Relaxed structures from a DFT study of a Si dangling bond (backed by three Si) near the interface of Al2O3 on Si(001)

They can include metastable forms and reference structures, such as a clean host or a free molecule. Learned potentials proposed many of the starting structures, and made any amorphous part.

A reaction's end (Al54H5O93Si104, charge +1), relaxed in HSE06:
256
Lattice="10.8885 0 0 0 10.8885 0 0.0498 0.3116 31.9149" pbc="T T T"
O 1.397 4.225 0.099
O 3.994 7.087 0.125
Si 8.355 2.59 0.54
Si 0.194 5.288 0.543
Si 5.015 5.876 0.508
Si 5.913 10.47 0.517
Si 7.82 9.016 0.57
Si 10.71 0.506 0.672
Si 2.521 3.18 0.714
Si 2.99 8.242 0.721
H 7.808 7.481 1.072
Si 6.858 1.354 1.849
Si 1.35 6.949 1.819
Si 9.533 4.16 1.896
Si 9.549 9.775 1.933
Si 1.416 1.566 2.002
Si 4.067 4.322 2.005
Si 6.649 6.801 1.985
Si 4.258 9.666 2.01
Si 5.496 2.834 3.169
Si 8.198 5.535 3.248
Si 0.027 8.306 3.196
Si 2.819 0.159 3.262
Si 2.69 5.668 3.325
Si 8.2 0.173 3.371
Si 10.877 2.873 3.35
Si 5.533 8.327 3.403
Si 4.141 1.539 4.62
Si 6.823 4.183 4.601
Si 9.541 6.969 4.592
Si 1.404 9.672 4.575
Si 9.56 1.52 4.716
Si 1.373 4.258 4.665
Si 4.103 6.957 4.682
Si 6.897 9.669 4.736
Si 0.062 0.13 5.983
Si 5.481 0.168 6.009
Si 2.759 2.881 5.983
Si 8.185 2.885 6.025
Si 0.013 5.621 5.993
Si 5.478 5.564 5.975
Si 2.747 8.34 5.995
Si 8.237 8.29 6.043
Si 1.406 1.503 7.347
Si 4.119 4.229 7.345
Si 6.841 1.517 7.385
Si 9.553 4.255 7.363
Si 6.837 6.925 7.356
Si 1.396 6.97 7.356
Si 4.108 9.688 7.358
Si 9.604 9.674 7.362
Si 2.751 0.146 8.721
Si 8.232 0.146 8.711
Si 0.029 2.866 8.699
Si 5.47 2.889 8.715
Si 2.77 5.595 8.697
Si 8.203 5.596 8.731
Si 0.057 8.331 8.725
Si 5.477 8.31 8.7
Si 4.116 1.514 10.049
Si 1.399 4.232 10.042
Si 9.57 1.509 10.099
Si 6.844 4.232 10.08
Si 4.131 6.943 10.078
Si 9.566 6.987 10.062
Si 1.395 9.681 10.105
Si 6.864 9.666 10.051
Si 5.521 0.18 11.37
Si 2.741 2.85 11.395
Si 8.175 2.86 11.447
Si 0.043 5.616 11.375
Si 5.533 5.616 11.449
Si 2.76 8.296 11.429
Si 8.211 8.322 11.447
Si 0.03 0.143 11.483
Si 4.16 4.179 12.696
Si 9.54 4.294 12.71
Si 4.185 9.688 12.676
Si 1.404 1.521 12.818
Si 6.829 1.486 12.84
Si 1.38 6.934 12.787
Si 6.904 6.966 12.86
Si 9.521 9.684 12.855
Si 2.821 5.52 14.009
Si 10.84 2.943 14.058
Si 5.529 8.423 14.103
Si 2.859 10.994 14.062
Si 5.449 2.866 14.166
Si 8.276 5.573 14.228
Si 10.877 8.276 14.167
Si 8.151 0.149 14.273
Si 4.153 6.97 15.259
Si 1.438 4.193 15.36
Si 1.442 9.672 15.36
Si 9.498 1.658 15.516
Si 6.832 4.197 15.53
Si 4.103 1.476 15.555
Si 9.599 6.943 15.684
Si 6.77 9.685 15.711
Si 0.466 0.607 16.396
Si 2.156 2.285 16.558
Si 5.697 5.905 16.642
Si 2.674 8.134 16.611
Si 0.519 5.805 16.759
Si 7.956 2.728 17.036
Si 7.976 8.105 17.021
Si 5.603 0.436 17.084
O 1.569 7.019 17.14
O 6.854 6.914 17.272
O 6.973 1.382 17.495
H 0.155 0.316 17.824
H 4.918 5.354 17.766
O 3.593 8.71 17.791
O 2.181 2.355 18.218
O 0.442 5.041 18.205
O 8.52 8.761 18.384
O 8.285 3.347 18.463
O 5.206 0.377 18.716
Al 1.072 3.624 19.245
Al 1.616 0.851 19.28
O 1.491 10.031 19.278
Al 7.033 0.89 19.399
Al 3.734 8.264 19.449
O 8.789 0.608 19.596
O 2.508 4.666 19.595
O 5.433 7.608 19.609
O 0.352 2.05 19.684
O 5.42 4.697 19.823
Al 1.168 6.042 19.751
O 7.923 5.611 19.854
Al 8.651 9.636 19.924
Al 6.263 6.151 20.041
O 2.249 7.473 19.993
Al 7.636 3.775 20.136
O 10.696 7.198 20.089
O 6.586 2.294 20.306
Al 0.859 8.777 20.346
O 6.914 10.169 20.308
Al 4.453 0.211 20.399
O 2.909 1.053 20.488
Al 9.836 1.599 20.622
Al 3.912 4.422 20.576
O 0.293 4.668 20.575
Al 9.123 6.632 20.692
O 4.293 9.406 20.681
O 10.172 9.62 20.803
Al 6.03 8.72 20.957
O 8.08 8.107 21.073
O 9.072 3.13 21.15
O 4.144 3.029 21.627
O 6.124 6.602 21.788
O 5.233 0.73 21.913
O 10.612 0.923 22.039
Al 2.832 1.891 22.049
O 6.939 4.05 22.049
O 3.419 5.487 22.009
Al 5.862 2.496 22.053
Al 10.436 4.441 22.135
O 1.38 9.193 22.106
O 9.09 5.694 22.222
O 1.551 3.099 22.391
Al 10.653 10.027 22.51
Al 4.667 6.461 22.747
O 6.223 9.133 22.725
O 7.369 1.666 22.904
Al 8.212 8.44 22.873
Al 6.673 10.926 22.897
Al 8.333 3.115 22.956
Al 2.181 4.637 22.974
O 0.726 5.596 23.049
Al 7.233 5.572 23.085
O 10 8.3 23.176
O 2.18 0.867 23.308
O 3.993 7.96 23.25
O 8.351 10.209 23.253
O 10.08 3.167 23.424
Al 2.433 8.752 23.397
Al 0.443 1.81 23.483
Al 10.912 6.987 23.932
O 7.665 7.146 23.947
O 5.295 2.732 23.962
O 5.498 5.57 23.985
O 10.762 10.804 24.24
O 7.971 4.351 24.297
Al 4.989 9.169 24.263
O 2.991 4.159 24.453
O 5.731 10.819 24.483
O 1.476 7.824 24.565
Al 4.764 4.205 24.697
O 3.197 9.732 24.724
Al 9.148 10.461 24.828
Al 2.141 0.425 25.058
Al 5.083 1.415 25.069
O 1.05 2.046 25.275
O 10.281 6.154 25.353
Al 8.887 5.072 25.574
Al 7.41 7.679 25.628
O 5.725 8.296 25.641
O 3.451 1.553 25.655
O 8.576 9.028 25.7
Al 2.346 3.118 25.825
O 8.551 0.571 26.192
Al 2.023 8.444 26.175
O 7.746 6.109 26.436
O 1.452 10.223 26.434
O 4.531 4.346 26.477
O 5.877 1.992 26.558
O 1.862 4.867 26.646
O 3.488 7.434 26.744
O 9.879 4.237 26.805
Al 0.285 5.761 26.916
Al 3.436 5.704 27.043
Al 7.359 1.357 27.175
O 0.82 7.53 27.181
Al 8.243 9.758 27.346
Al 5.211 8.117 27.411
O 2.794 2.858 27.687
Al 4.754 2.864 27.67
O 7.257 8.3 27.679
Al 0.422 10.87 27.724
Al 9.676 2.988 27.974
O 9.952 9.736 27.95
O 7.971 2.645 28.157
Al 7.633 6.6 28.155
O 7.067 10.888 28.235
O 10.634 1.537 28.31
O 5.677 6.545 28.255
O 4.7 9.415 28.394
O 9.442 6.911 28.544
Al 10.657 8.148 28.474
Al 1.917 4.216 28.711
O 0.507 5.25 28.686
O 4.454 1.355 28.794
O 3.346 5.272 28.817
Al 2.725 1.554 28.929
O 1.801 10.963 28.935
O 5.631 3.772 28.95
Al 5.465 10.751 29.116
O 7.971 5.235 29.285
Al 5.022 5.391 29.387
Al 7.316 3.638 29.513
Al 9.82 5.423 29.61
O 9.896 3.515 29.669
O 1.667 2.743 29.821
O 0.544 8.618 29.894
Al 10.893 2.106 30.123
Al 1.398 9.969 30.369
O 5.694 10.899 30.855
O 0.416 0.487 31.035
O 5.497 5.558 31.025
H 8.246 8.899 31.109
O 7.528 3.175 31.152
O 10.259 6.005 31.187
H 3.367 2.858 31.547
O 2.584 9.623 31.529
O 9.778 2.015 31.898
